Relaxed point defects in C2PF6 (P-1)

Each is one defect in a periodic cell, named by the atoms that it adds and removes. Nearby atoms may have rearranged, and its site needn't be the most stable one. Unless it was free, the lattice is the bulk crystal's, which may come from another functional.

B in place of one C atom (BC19F60P10, charge -1), loosely relaxed in r2SCAN+rVV10:
90
Lattice="7.3623 -3.2237 -6.863 8.791 6.8062 0.0575 8.7553 -2.8519 7.3787" pbc="T T T"
F 14.304 2.159 -6.399
F 10.933 0.652 -5.762
F 11.25 -2.054 -5.366
C 14.738 1.455 -5.321
F 13.865 0.404 -5.196
F 8.391 -3.292 -5.044
B 7.186 -2.733 -4.597
P 9.783 2.35 -3.898
P 14.72 2.561 -3.797
P 10.827 -4.128 -3.711
F 12.433 -2.014 -3.532
F 7.392 -1.863 -3.526
F 4.745 -0.945 -3.041
F 9.853 -0.782 -2.969
P 6.431 1.121 -2.916
F 14.746 -0.703 -2.798
P 11.466 1.322 -2.808
P 16.286 1.464 -2.707
C 5.277 -0.141 -2.095
C 10.324 0.038 -2.001
C 15.232 0.147 -1.849
C 20.257 0.316 -1.8
F 7.427 3.217 -1.566
F 8.532 -3.27 -1.403
F 4.234 0.412 -1.415
C 6.474 2.273 -1.395
F 12.394 3.444 -1.427
F 13.498 -3.075 -1.256
F 9.249 0.528 -1.33
C 11.469 2.475 -1.286
F 9.805 5.799 -1.312
F 5.957 -0.901 -1.224
C 16.379 2.58 -1.179
C 12.568 -4.047 -1.104
F 11.023 -0.715 -1.127
F 14.161 0.6 -1.146
F 19.198 0.765 -1.089
F 15.967 -0.605 -0.994
F 10.29 3.082 -1.015
F 11.401 -3.439 -0.792
F 15.234 3.213 -0.828
F 16.404 -3.3 -0.685
F 6.819 1.541 -0.313
F 11.805 1.746 -0.196
F 16.759 1.843 -0.099
F 12.933 -4.795 -0.044
F 8.115 -1.136 0.65
F 11.972 5.497 0.572
F 13.057 -1.005 0.784
F 18.136 -0.859 0.873
F 8.566 4.121 1.188
F 9.661 -2.474 1.404
F 13.432 4.129 1.428
F 14.668 -2.304 1.464
F 8.9 1.317 1.622
C 8.491 -1.876 1.715
F 5.657 -0.08 1.672
F 13.909 1.421 1.744
C 12.26 4.771 1.67
F 15.248 -4.982 1.75
C 13.495 -1.755 1.823
F 10.693 0.094 1.797
F 11.31 3.822 1.797
C 18.516 -1.61 1.934
F 15.717 0.226 1.939
F 18.837 1.609 1.869
F 16.36 3.956 1.935
F 12.604 -2.758 1.997
F 20.647 0.407 1.959
F 17.597 -2.585 2.087
C 4.583 0.402 2.351
C 9.616 0.564 2.475
C 14.628 0.676 2.605
C 19.599 0.848 2.683
P 8.503 -0.757 3.259
P 13.531 -0.66 3.379
F 10.085 1.375 3.455
F 15.075 1.503 3.586
F 20.085 1.658 3.658
F 12.408 2.732 4.083
F 17.414 2.844 4.212
P 10.181 -1.814 4.343
P 13.974 4.878 4.267
C 17.852 3.681 5.194
F 11.141 0.275 5.713
F 7.97 -2.653 5.774
C 10.205 -0.691 5.884
F 13.636 2.774 5.886
F 14.077 0.063 6.276
F 10.573 -1.424 6.949

B in place of one C atom (BC19F60P10, atomic moments summing to 0.5 μB), loosely relaxed in r2SCAN+rVV10:
90
Lattice="7.3623 -3.2237 -6.863 8.791 6.8062 0.0575 8.7553 -2.8519 7.3787" pbc="T T T"
F 14.163 1.988 -6.29
F 10.968 0.685 -5.748
F 11.266 -2.06 -5.366
F 8.214 -3.288 -5.245
C 14.607 1.263 -5.235
F 13.778 0.197 -5.111
B 7.343 -2.333 -4.936
P 9.798 2.398 -3.906
F 7.487 -1.671 -3.8
P 10.869 -4.138 -3.724
P 14.574 2.365 -3.692
F 12.505 -2.044 -3.569
F 4.794 -0.922 -3.04
F 9.97 -0.745 -3.017
P 11.5 1.425 -2.828
F 14.785 -0.878 -2.674
P 16.205 1.366 -2.636
C 5.315 -0.117 -2.083
C 10.454 0.055 -2.034
C 15.234 0.008 -1.751
C 20.212 0.309 -1.803
F 7.442 3.258 -1.555
F 8.336 -3.241 -1.509
F 4.273 0.393 -1.38
C 6.496 2.308 -1.376
F 12.407 3.524 -1.435
F 9.394 0.501 -1.321
C 11.493 2.541 -1.283
F 9.811 5.786 -1.331
F 13.475 -3.092 -1.23
F 6.031 -0.887 -1.245
F 11.207 -0.7 -1.219
F 19.121 0.782 -1.154
C 16.281 2.55 -1.156
C 12.538 -4.058 -1.091
F 14.156 0.454 -1.064
F 10.311 3.125 -1.003
F 16.018 -0.659 -0.884
F 11.368 -3.444 -0.806
F 15.107 3.106 -0.786
F 16.385 -3.316 -0.695
F 6.868 1.561 -0.313
F 11.855 1.807 -0.209
F 16.778 1.897 -0.082
F 12.88 -4.803 -0.02
F 8.133 -1.145 0.616
F 11.933 5.492 0.582
F 13.008 -0.993 0.82
F 18.187 -0.826 0.858
F 8.468 4.016 1.297
F 9.673 -2.484 1.384
F 13.416 4.113 1.39
F 14.671 -2.236 1.478
F 15.145 -4.865 1.594
F 5.666 -0.109 1.614
F 8.889 1.317 1.609
C 8.5 -1.886 1.685
F 13.927 1.436 1.732
C 12.261 4.757 1.668
F 10.689 0.106 1.778
F 18.885 1.636 1.825
F 11.302 3.817 1.828
C 13.482 -1.72 1.854
C 18.552 -1.566 1.925
F 16.366 3.947 1.9
F 12.631 -2.752 2.044
F 15.737 0.256 1.995
F 20.703 0.456 2.017
F 17.624 -2.542 2.073
C 4.624 0.383 2.325
C 9.61 0.563 2.458
C 14.626 0.711 2.624
C 19.615 0.904 2.683
P 8.508 -0.771 3.231
P 13.517 -0.616 3.407
F 10.072 1.376 3.443
F 15.043 1.553 3.604
F 20.058 1.732 3.664
F 12.403 2.709 4.078
F 17.41 2.837 4.197
P 10.17 -1.814 4.329
P 13.968 4.854 4.284
P 15.189 -1.674 4.473
C 17.854 3.669 5.174
F 11.12 0.283 5.711
F 16.765 4.133 5.83
C 10.194 -0.689 5.865
F 13.547 2.783 5.934
F 14.103 0.088 6.325
F 10.563 -1.426 6.94

S in place of one P atom (C20F60P9S, charge +1), loosely relaxed in r2SCAN+rVV10:
90
Lattice="7.3623 -3.2237 -6.863 8.791 6.8062 0.0575 8.7553 -2.8519 7.3787" pbc="T T T"
F 14.346 2.123 -6.403
F 10.844 0.633 -5.743
F 11.29 -2.045 -5.36
C 14.713 1.388 -5.328
F 13.786 0.409 -5.184
F 16.901 3.396 -5.234
C 15.813 3.84 -4.57
P 9.747 2.393 -3.898
P 14.721 2.503 -3.785
P 10.901 -4.127 -3.724
F 7.458 -2.131 -3.642
F 12.482 -1.99 -3.532
F 4.842 -0.893 -3.094
F 9.817 -0.818 -3.001
F 14.799 -0.655 -2.867
P 11.398 1.316 -2.791
P 16.386 1.473 -2.683
C 5.325 -0.152 -2.106
C 10.245 0.021 -2.026
C 15.273 0.158 -1.888
C 20.275 0.315 -1.786
F 7.388 3.275 -1.557
F 8.542 -3.234 -1.366
F 4.339 0.362 -1.383
F 9.123 0.518 -1.429
F 12.349 3.42 -1.429
F 6.148 -0.837 -1.342
C 6.455 2.374 -1.331
C 11.421 2.451 -1.26
F 9.828 5.782 -1.319
F 13.519 -3.067 -1.234
F 14.201 0.635 -1.208
C 16.398 2.609 -1.151
C 12.589 -4.039 -1.083
F 10.903 -0.703 -1.108
F 19.196 0.761 -1.107
F 15.984 -0.599 -1.032
F 10.251 3.059 -0.963
F 15.228 3.228 -0.867
F 11.419 -3.437 -0.785
F 16.419 -3.295 -0.637
F 6.79 1.569 -0.338
F 11.785 1.719 -0.186
F 16.745 1.877 -0.069
F 12.951 -4.781 -0.012
F 8.146 -1.125 0.641
F 11.968 5.518 0.582
F 13.135 -1.027 0.78
F 18.077 -0.851 0.882
F 8.52 4.01 1.232
F 9.686 -2.465 1.411
F 13.502 4.178 1.358
F 14.658 -2.357 1.626
F 9.027 1.292 1.565
C 8.518 -1.863 1.713
F 5.719 -0.041 1.662
F 13.876 1.462 1.743
C 12.328 4.777 1.658
C 13.467 -1.774 1.845
F 18.881 1.61 1.84
F 11.403 3.806 1.808
F 15.051 -5.076 1.893
C 18.452 -1.585 1.95
F 10.806 0.069 1.876
F 15.646 0.193 1.896
F 16.381 3.976 1.936
F 12.544 -2.733 2.007
F 20.67 0.379 2.009
F 17.498 -2.532 2.142
C 4.645 0.421 2.356
C 9.688 0.564 2.481
C 14.609 0.714 2.573
C 19.605 0.862 2.688
P 8.534 -0.732 3.249
P 13.44 -0.578 3.355
F 10.113 1.401 3.458
F 15.099 1.501 3.556
F 20.085 1.682 3.661
F 12.459 2.713 4.095
F 17.392 2.857 4.231
P 14.016 4.87 4.295
P 10.161 -1.798 4.359
S 15.107 -1.597 4.458
C 17.86 3.678 5.206
F 11.15 0.281 5.721
F 7.999 -2.654 5.824
C 10.21 -0.683 5.902
F 13.641 2.784 5.927
F 14.043 0.096 6.278
F 10.602 -1.424 6.963

S in place of one P atom (C20F60P9S, atomic moments summing to 0.5 μB), loosely relaxed in r2SCAN+rVV10:
90
Lattice="7.3623 -3.2237 -6.863 8.791 6.8062 0.0575 8.7553 -2.8519 7.3787" pbc="T T T"
F 14.34 2.181 -6.386
F 10.857 0.639 -5.729
F 8.137 -3.413 -5.303
F 11.293 -2.051 -5.332
C 14.706 1.441 -5.316
F 13.769 0.48 -5.152
C 7.069 -2.937 -4.621
P 9.76 2.384 -3.87
P 14.745 2.556 -3.773
P 10.892 -4.147 -3.719
F 7.548 -2.125 -3.642
F 12.461 -2 -3.492
F 4.961 -0.835 -3.097
F 9.801 -0.727 -2.923
F 14.815 -0.651 -2.89
P 11.454 1.363 -2.804
S 6.619 1.086 -2.676
P 16.404 1.483 -2.691
C 5.412 -0.128 -2.041
C 10.379 0.047 -1.965
C 15.283 0.167 -1.913
C 20.213 0.286 -1.787
F 7.547 3.144 -1.456
F 4.36 0.452 -1.44
F 12.433 3.458 -1.438
F 8.569 -3.25 -1.348
F 13.55 -3.158 -1.266
C 6.578 2.235 -1.259
C 11.497 2.496 -1.272
F 9.841 5.787 -1.334
F 5.965 -0.979 -1.168
F 11.147 -0.753 -1.205
F 9.386 0.521 -1.177
F 14.209 0.652 -1.249
C 12.595 -4.099 -1.103
F 15.988 -0.589 -1.053
F 19.162 0.778 -1.088
C 16.431 2.586 -1.137
F 10.336 3.117 -0.97
F 11.441 -3.464 -0.81
F 15.264 3.19 -0.831
F 16.388 -3.315 -0.66
F 11.859 1.758 -0.201
F 6.805 1.589 -0.107
F 16.795 1.837 -0.074
F 12.938 -4.845 -0.03
F 13.182 -1.072 0.531
F 11.921 5.565 0.58
F 8.071 -1.175 0.661
F 18.086 -0.847 0.904
F 8.505 4.049 1.238
F 13.476 4.224 1.307
F 9.6 -2.532 1.42
F 10.496 0.086 1.598
F 14.093 1.61 1.591
C 12.304 4.804 1.631
F 14.534 -2.314 1.706
C 8.438 -1.922 1.727
C 13.349 -1.654 1.743
F 5.721 -0.052 1.714
F 8.728 1.347 1.691
F 11.388 3.819 1.773
F 15.109 -5.029 1.909
F 12.383 -2.601 1.876
F 18.885 1.605 1.851
F 16.296 3.92 1.945
C 18.459 -1.589 1.968
F 15.63 0.123 1.99
F 20.67 0.371 2.013
F 17.516 -2.543 2.148
C 4.64 0.413 2.386
C 9.522 0.541 2.421
C 14.543 0.738 2.521
C 19.607 0.854 2.699
P 13.165 -0.393 3.122
P 8.473 -0.792 3.261
F 10.117 1.307 3.373
F 14.995 1.478 3.577
F 20.095 1.674 3.667
F 12.344 2.713 4.099
F 17.411 2.856 4.214
P 10.178 -1.796 4.337
P 13.974 4.809 4.278
C 17.874 3.681 5.189
F 11.111 0.308 5.718
F 8.005 -2.661 5.807
C 10.198 -0.675 5.88
F 13.559 2.73 5.914
F 14.166 0.035 6.237
F 10.592 -1.419 6.939

S in place of one P atom (C20F60P9S, charge +1), relaxed in HSE06:
90
Lattice="7.3623 -3.2237 -6.863 8.791 6.8062 0.0575 8.7553 -2.8519 7.3787" pbc="T T T"
F 14.361 2.109 -6.4
F 10.851 0.647 -5.751
F 11.324 -2.064 -5.371
C 14.725 1.391 -5.327
F 8.136 -3.378 -5.229
F 13.801 0.426 -5.164
C 7.026 -2.953 -4.613
P 9.774 2.39 -3.905
P 14.732 2.504 -3.79
P 10.923 -4.119 -3.731
F 7.407 -2.103 -3.635
F 12.484 -1.98 -3.543
F 4.871 -0.895 -3.106
F 9.851 -0.854 -3.004
F 14.817 -0.671 -2.863
P 11.379 1.3 -2.785
P 16.377 1.462 -2.682
C 5.313 -0.153 -2.113
C 10.218 0.004 -2.037
C 15.261 0.15 -1.896
C 20.255 0.316 -1.788
F 7.371 3.244 -1.577
F 9.08 0.492 -1.493
F 8.545 -3.262 -1.394
F 4.306 0.336 -1.422
F 12.329 3.388 -1.442
F 13.534 -3.095 -1.27
F 6.131 -0.83 -1.349
C 6.429 2.365 -1.338
C 11.406 2.431 -1.258
F 9.807 5.804 -1.317
F 14.185 0.622 -1.242
C 16.394 2.606 -1.164
C 12.594 -4.037 -1.098
F 10.854 -0.686 -1.09
F 19.174 0.766 -1.139
F 15.972 -0.581 -1.032
F 10.246 3.038 -0.969
F 15.239 3.238 -0.904
F 11.442 -3.415 -0.818
F 16.419 -3.315 -0.631
F 6.764 1.579 -0.343
F 11.773 1.714 -0.19
F 16.723 1.892 -0.079
F 12.942 -4.761 -0.025
F 11.973 5.512 0.588
F 8.15 -1.137 0.65
F 13.19 -1.041 0.785
F 18.088 -0.853 0.883
F 8.522 4.011 1.246
F 9.671 -2.467 1.434
F 13.484 4.175 1.37
F 9.05 1.268 1.545
F 14.665 -2.366 1.676
C 8.515 -1.858 1.722
F 5.748 -0.04 1.693
C 12.327 4.786 1.661
F 13.889 1.449 1.753
F 18.913 1.593 1.84
F 11.398 3.836 1.831
F 15.066 -5.101 1.883
C 13.489 -1.766 1.86
C 18.468 -1.577 1.941
F 10.825 0.079 1.903
F 15.669 0.223 1.949
F 12.553 -2.697 2.024
F 16.377 4.001 1.966
F 20.711 0.409 2.068
F 17.527 -2.518 2.151
C 4.672 0.424 2.356
C 9.705 0.572 2.476
C 14.619 0.729 2.595
C 19.628 0.872 2.707
P 8.553 -0.721 3.245
P 13.449 -0.573 3.367
F 10.097 1.425 3.436
F 15.071 1.522 3.575
F 20.057 1.701 3.678
F 12.464 2.705 4.107
F 17.427 2.835 4.22
P 13.992 4.867 4.295
P 10.156 -1.804 4.369
S 15.074 -1.595 4.48
C 17.847 3.668 5.189
F 11.127 0.266 5.701
F 16.76 4.125 5.824
C 10.202 -0.692 5.906
F 13.612 2.812 5.939
F 14.031 0.1 6.264
F 10.606 -1.42 6.955

S in place of one P atom (C20F60P9S, atomic moments summing to 0.5 μB), loosely relaxed in HSE06:
90
Lattice="7.3623 -3.2237 -6.863 8.791 6.8062 0.0575 8.7553 -2.8519 7.3787" pbc="T T T"
F 14.342 2.19 -6.386
F 10.866 0.644 -5.722
F 8.157 -3.373 -5.255
F 11.303 -2.068 -5.322
C 14.716 1.459 -5.328
F 13.787 0.507 -5.146
C 7.076 -2.915 -4.607
P 9.778 2.38 -3.875
P 14.766 2.559 -3.782
P 10.891 -4.137 -3.71
F 7.513 -2.098 -3.63
F 12.433 -1.984 -3.477
F 4.987 -0.877 -3.095
F 9.814 -0.745 -2.929
F 14.833 -0.655 -2.894
P 11.442 1.348 -2.799
P 16.399 1.481 -2.702
S 6.602 1.037 -2.644
C 5.372 -0.151 -2.039
C 10.367 0.028 -1.975
C 15.279 0.168 -1.928
C 20.194 0.275 -1.791
F 4.291 0.431 -1.516
F 7.528 3.084 -1.467
F 12.43 3.426 -1.458
F 8.578 -3.267 -1.385
F 13.542 -3.189 -1.282
F 14.204 0.648 -1.286
C 6.551 2.198 -1.254
C 11.494 2.482 -1.276
F 9.824 5.808 -1.324
F 11.135 -0.752 -1.212
F 9.372 0.491 -1.206
C 16.438 2.587 -1.158
C 12.588 -4.112 -1.099
F 5.876 -0.974 -1.127
F 15.981 -0.566 -1.061
F 19.139 0.757 -1.116
F 10.346 3.106 -0.983
F 15.285 3.199 -0.863
F 11.449 -3.472 -0.808
F 16.4 -3.318 -0.658
F 11.852 1.757 -0.208
F 6.77 1.586 -0.095
F 16.797 1.854 -0.097
F 12.932 -4.845 -0.031
F 13.232 -1.091 0.497
F 11.92 5.559 0.6
F 8.069 -1.188 0.679
F 18.106 -0.857 0.908
F 8.505 4.074 1.225
F 13.458 4.228 1.334
F 9.587 -2.527 1.449
F 14.161 1.613 1.542
F 10.511 0.105 1.643
C 12.298 4.813 1.648
F 14.546 -2.309 1.709
C 8.435 -1.914 1.746
C 13.379 -1.64 1.712
F 8.741 1.334 1.699
F 5.731 -0.036 1.77
F 11.383 3.844 1.808
F 15.12 -5.035 1.911
F 12.401 -2.556 1.863
F 18.899 1.591 1.862
C 18.476 -1.587 1.967
F 15.679 0.151 2.013
F 16.298 3.942 1.983
F 20.696 0.409 2.075
F 17.539 -2.531 2.156
C 4.643 0.422 2.409
C 9.53 0.552 2.44
C 14.584 0.768 2.492
C 19.616 0.869 2.725
P 13.193 -0.356 3.066
P 8.476 -0.782 3.27
F 10.092 1.324 3.389
F 14.987 1.52 3.543
F 20.055 1.696 3.692
F 12.352 2.698 4.102
F 17.445 2.829 4.214
P 10.162 -1.799 4.343
P 13.956 4.801 4.289
C 17.864 3.667 5.179
F 11.107 0.282 5.699
F 16.772 4.117 5.816
C 10.195 -0.684 5.884
F 13.54 2.743 5.915
F 14.155 0.01 6.216
F 10.591 -1.413 6.938

S in place of one P atom (C20F60P9S, charge -1), loosely relaxed in HSE06:
90
Lattice="7.3623 -3.2237 -6.863 8.791 6.8062 0.0575 8.7553 -2.8519 7.3787" pbc="T T T"
F 14.463 2.223 -6.378
F 10.882 0.636 -5.823
F 6.577 -2.156 -5.481
C 14.805 1.48 -5.316
F 17.051 3.306 -5.303
F 13.855 0.547 -5.152
C 7.255 -2.951 -4.652
P 9.896 2.348 -3.905
P 14.846 2.619 -3.799
P 10.939 -4.146 -3.74
F 7.814 -2.193 -3.7
F 12.598 -2.069 -3.647
F 10.118 -0.878 -2.998
F 5.449 -1.147 -2.855
F 14.785 -0.554 -2.831
P 11.573 1.339 -2.85
P 16.422 1.527 -2.642
C 4.75 -0.04 -2.468
F 3.474 -0.491 -2.275
C 10.564 -0.039 -2.043
C 15.288 0.229 -1.856
C 20.147 0.376 -1.69
F 7.706 3.71 -1.622
C 6.907 2.629 -1.503
F 12.538 3.385 -1.461
F 8.665 -3.256 -1.326
F 13.548 -3.087 -1.314
F 9.502 0.361 -1.338
C 11.581 2.46 -1.316
F 11.359 -0.74 -1.227
F 5.192 0.223 -1.205
F 14.252 0.707 -1.156
C 12.626 -4.035 -1.095
C 16.443 2.68 -1.132
F 10.43 3.103 -1.078
F 16.009 -0.549 -1.044
F 20.844 -0.432 -0.888
F 19.176 0.941 -0.948
F 15.326 3.39 -0.937
F 11.485 -3.418 -0.766
F 16.328 -3.404 -0.633
F 7.407 1.908 -0.486
F 11.874 1.739 -0.229
F 13.028 -4.752 -0.035
F 16.676 1.956 -0.03
F 8.075 -1.121 0.61
F 12.078 5.403 0.582
F 18.012 -0.916 0.951
F 12.814 -1.352 1.273
F 8.585 4.07 1.257
F 9.543 -2.481 1.434
F 3.963 1.109 1.465
F 13.449 3.994 1.485
F 5.714 -0.154 1.565
F 10.447 0.178 1.642
F 14.628 -2.427 1.723
C 8.392 -1.843 1.694
F 14.958 0.445 1.711
F 8.664 1.398 1.671
C 12.33 4.698 1.691
F 19.011 1.55 1.822
F 20.774 0.301 1.909
F 11.325 3.826 1.852
F 16.233 4.03 1.911
C 18.499 -1.642 1.969
F 17.623 -2.623 2.224
C 13.429 -2.069 2.233
F 12.963 1.12 2.211
C 4.699 0.349 2.28
F 12.708 -3.2 2.361
C 9.455 0.622 2.417
C 19.744 0.775 2.629
C 14.066 0.53 2.738
P 8.408 -0.722 3.228
F 9.995 1.401 3.373
F 14.591 1.477 3.579
F 20.253 1.549 3.598
P 13.573 -1.11 3.855
F 17.484 2.876 4.042
P 10.117 -1.725 4.246
F 12.177 2.854 4.243
P 13.965 4.822 4.331
S 15.655 -1.176 4.357
C 9.052 -3.111 4.99
F 10.97 0.377 5.649
F 16.713 4.101 5.658
C 10.15 -0.666 5.826
F 18.528 2.976 5.937
F 14.463 0.222 6.268
F 10.648 -1.405 6.829

Si in place of one P atom (C20F60P9Si, charge -1), loosely relaxed in r2SCAN+rVV10:
90
Lattice="7.3623 -3.2237 -6.863 8.791 6.8062 0.0575 8.7553 -2.8519 7.3787" pbc="T T T"
F 14.309 2.182 -6.36
F 10.866 0.705 -5.697
F 11.282 -2.055 -5.356
C 14.666 1.436 -5.293
F 16.882 3.358 -5.266
F 13.726 0.484 -5.122
C 7.041 -2.945 -4.624
P 14.703 2.57 -3.759
P 10.906 -4.132 -3.72
F 7.556 -2.151 -3.657
F 12.474 -1.987 -3.528
F 4.888 -1.053 -3.079
F 9.79 -0.808 -2.927
F 14.807 -0.639 -2.883
Si 6.579 1.153 -2.92
P 11.317 1.37 -2.802
P 16.375 1.503 -2.69
C 5.358 -0.17 -2.124
C 10.306 0.008 -1.973
C 15.271 0.179 -1.903
C 20.262 0.307 -1.785
F 4.222 0.289 -1.487
F 8.542 -3.217 -1.363
F 7.378 3.384 -1.435
F 12.307 3.443 -1.419
F 13.535 -3.091 -1.269
C 6.485 2.337 -1.343
C 11.372 2.48 -1.257
F 9.856 5.776 -1.33
F 5.982 -0.957 -1.194
F 11.113 -0.751 -1.2
F 9.291 0.43 -1.194
F 14.196 0.646 -1.23
C 12.608 -4.059 -1.099
F 15.991 -0.574 -1.052
F 19.197 0.79 -1.095
C 16.417 2.607 -1.138
F 10.216 3.087 -0.92
F 11.44 -3.455 -0.791
F 15.251 3.191 -0.8
F 16.449 -3.303 -0.707
F 6.869 1.644 -0.219
F 11.759 1.724 -0.203
F 16.82 1.857 -0.09
F 12.98 -4.799 -0.032
F 11.922 5.525 0.597
F 8.123 -1.145 0.672
F 13.071 -0.982 0.709
F 18.059 -0.855 0.877
F 8.466 4.039 1.273
F 13.475 4.189 1.344
F 9.671 -2.496 1.396
F 14.641 -2.31 1.399
C 8.51 -1.892 1.727
F 5.718 -0.05 1.681
F 10.668 0.101 1.735
F 8.871 1.322 1.658
F 13.875 1.501 1.697
C 12.306 4.784 1.656
C 13.49 -1.702 1.786
F 15.682 0.309 1.829
F 18.861 1.601 1.83
F 11.385 3.806 1.824
F 15.088 -5.025 1.913
F 16.374 3.943 1.949
F 12.575 -2.695 1.969
C 18.413 -1.597 1.955
F 20.633 0.351 2.015
F 17.535 -2.61 2.052
C 4.645 0.42 2.353
C 9.626 0.552 2.463
C 14.594 0.72 2.542
C 19.552 0.822 2.689
P 8.545 -0.778 3.272
P 13.57 -0.635 3.336
F 10.128 1.354 3.439
P 18.378 -0.453 3.492
F 15.068 1.549 3.519
F 20.027 1.628 3.676
F 12.41 2.723 4.107
F 17.423 2.883 4.218
P 10.253 -1.822 4.335
P 14.006 4.85 4.284
C 9.118 -3.117 5.137
F 11.19 0.281 5.73
F 8.049 -2.631 5.819
C 10.264 -0.687 5.872
F 13.62 2.779 5.925
F 14.046 0.072 6.371
F 10.608 -1.428 6.948

Si in place of one P atom (C20F60P9Si, atomic moments summing to 0.5 μB), loosely relaxed in r2SCAN+rVV10:
90
Lattice="7.3623 -3.2237 -6.863 8.791 6.8062 0.0575 8.7553 -2.8519 7.3787" pbc="T T T"
F 14.294 2.193 -6.359
F 10.832 0.614 -5.699
F 11.292 -2.061 -5.357
C 14.662 1.448 -5.293
F 16.885 3.382 -5.27
F 13.718 0.498 -5.113
C 7.041 -2.931 -4.634
P 9.663 2.336 -3.872
P 14.722 2.574 -3.758
P 10.912 -4.137 -3.716
F 7.546 -2.117 -3.671
F 12.471 -1.987 -3.519
F 4.897 -1.086 -3.065
F 9.796 -0.808 -2.98
F 14.826 -0.644 -2.896
P 11.352 1.336 -2.795
P 16.38 1.509 -2.693
C 5.361 -0.23 -2.111
C 10.27 0.002 -1.997
C 15.275 0.179 -1.914
C 20.27 0.293 -1.787
F 8.525 -3.198 -1.37
F 4.264 0.224 -1.429
F 7.429 3.411 -1.442
F 12.318 3.423 -1.415
F 13.539 -3.105 -1.251
F 9.194 0.467 -1.315
F 14.187 0.644 -1.254
C 6.535 2.402 -1.292
C 11.388 2.457 -1.253
F 9.848 5.782 -1.317
F 6.08 -0.964 -1.235
F 10.991 -0.755 -1.154
C 12.605 -4.069 -1.09
F 19.197 0.758 -1.104
C 16.419 2.61 -1.138
F 15.986 -0.567 -1.049
F 10.222 3.062 -0.946
F 11.439 -3.459 -0.787
F 15.245 3.177 -0.793
F 16.486 -3.262 -0.698
F 6.941 1.671 -0.223
F 11.759 1.711 -0.189
F 16.838 1.868 -0.091
F 12.967 -4.811 -0.02
F 11.912 5.522 0.602
F 8.14 -1.137 0.659
F 13.08 -1.027 0.665
F 18.068 -0.891 0.887
F 8.456 4.047 1.26
F 13.478 4.195 1.338
F 9.68 -2.488 1.405
F 14.674 -2.299 1.429
F 8.915 1.325 1.642
F 13.949 1.534 1.628
C 8.514 -1.884 1.721
C 13.497 -1.717 1.75
F 5.731 -0.047 1.691
C 12.305 4.781 1.66
F 10.696 0.083 1.764
F 15.715 0.281 1.81
F 11.392 3.796 1.826
F 15.077 -5.02 1.901
F 18.75 1.591 1.886
F 16.378 3.951 1.937
F 12.604 -2.709 1.973
C 18.417 -1.631 1.961
F 20.55 0.372 2.017
F 17.481 -2.599 2.11
C 4.65 0.417 2.362
C 9.641 0.553 2.47
C 14.638 0.757 2.482
C 19.488 0.836 2.718
P 13.526 -0.553 3.244
P 8.545 -0.771 3.269
F 10.136 1.354 3.449
F 15.108 1.552 3.481
F 19.97 1.643 3.695
F 12.437 2.7 4.099
F 17.386 2.886 4.249
P 10.215 -1.816 4.336
P 14.003 4.846 4.288
Si 15.1 -1.592 4.524
C 9.099 -3.111 5.159
F 11.232 0.254 5.705
F 8.044 -2.614 5.849
C 10.272 -0.684 5.872
F 13.633 2.767 5.925
F 14.104 0.12 6.439
F 10.613 -1.422 6.951

Si in place of one P atom (C20F60P9Si, charge +1), loosely relaxed in r2SCAN+rVV10:
90
Lattice="7.3623 -3.2237 -6.863 8.791 6.8062 0.0575 8.7553 -2.8519 7.3787" pbc="T T T"
F 14.017 2.204 -6.219
F 10.473 0.594 -5.696
F 6.509 -2.202 -5.529
F 16.808 3.031 -5.527
F 11.335 -1.915 -5.24
F 8.5 -0.183 -5.169
C 14.422 1.464 -5.16
F 13.41 0.614 -4.854
C 15.971 3.714 -4.718
F 7.955 -2.402 -3.901
P 10.942 -4.101 -3.755
P 9.179 1.92 -3.721
P 14.768 2.645 -3.719
F 12.516 -1.982 -3.406
F 5.735 -0.79 -3.379
F 14.938 -0.759 -3.023
F 9.864 -0.971 -2.764
P 11.122 1.354 -2.756
P 16.375 1.457 -2.721
C 6.315 -0.083 -2.378
C 15.219 0.121 -2.035
F 7.228 -0.851 -1.788
C 10.433 -0.153 -1.84
F 14.023 0.567 -1.554
F 5.335 0.19 -1.467
F 12.03 3.516 -1.453
F 7.573 3.861 -1.498
F 8.464 -3.23 -1.413
C 6.878 2.707 -1.348
F 9.708 5.767 -1.272
F 11.407 -0.812 -1.217
C 11.187 2.498 -1.216
F 13.487 -3.171 -1.087
F 19.242 0.651 -1.146
C 16.474 2.496 -1.13
C 12.532 -4.128 -1.041
F 15.819 -0.559 -1.043
F 9.494 0.181 -0.941
F 5.638 3.011 -0.915
F 11.356 -3.516 -0.779
F 10.007 2.998 -0.823
F 16.752 -3.149 -0.706
F 15.295 2.943 -0.641
F 7.478 1.962 -0.39
F 11.699 1.748 -0.224
F 17.069 1.766 -0.164
F 21.606 1.875 0.068
F 3.328 -1.099 0.464
F 8.088 -1.149 0.728
F 13.194 -1.003 0.696
F 17.436 -1.172 1.071
F 8.107 3.934 1.315
F 13.593 4.292 1.28
F 9.643 -2.517 1.426
F 14.841 -2.27 1.366
F 15.326 0.638 1.389
F 9.09 1.281 1.63
F 11.468 3.939 1.618
C 12.421 4.899 1.563
C 13.667 -1.722 1.732
F 5.777 0.095 1.708
F 13.412 1.606 1.705
C 8.493 -1.894 1.777
F 10.837 0.005 1.877
F 12.799 -2.718 1.983
C 17.985 -1.925 2.032
F 19.463 0.492 2.023
F 16.356 3.951 2.025
C 14.4 0.95 2.317
C 4.697 0.494 2.419
F 17.56 1.472 2.43
C 9.75 0.518 2.516
C 18.537 0.757 2.958
P 13.745 -0.556 3.238
F 14.979 1.78 3.227
P 8.598 -0.763 3.306
F 10.217 1.332 3.495
F 12.443 2.759 3.934
F 19.126 1.443 3.95
P 14.035 4.87 4.279
P 10.21 -1.862 4.38
Si 15.592 -1.155 4.39
F 17.059 3.141 4.444
C 12.936 3.486 4.966
C 9.003 -2.988 5.309
F 11.497 0.151 5.624
F 13.684 2.659 5.727
C 10.458 -0.688 5.846
F 8.129 -2.353 6.115
F 10.769 -1.431 6.936
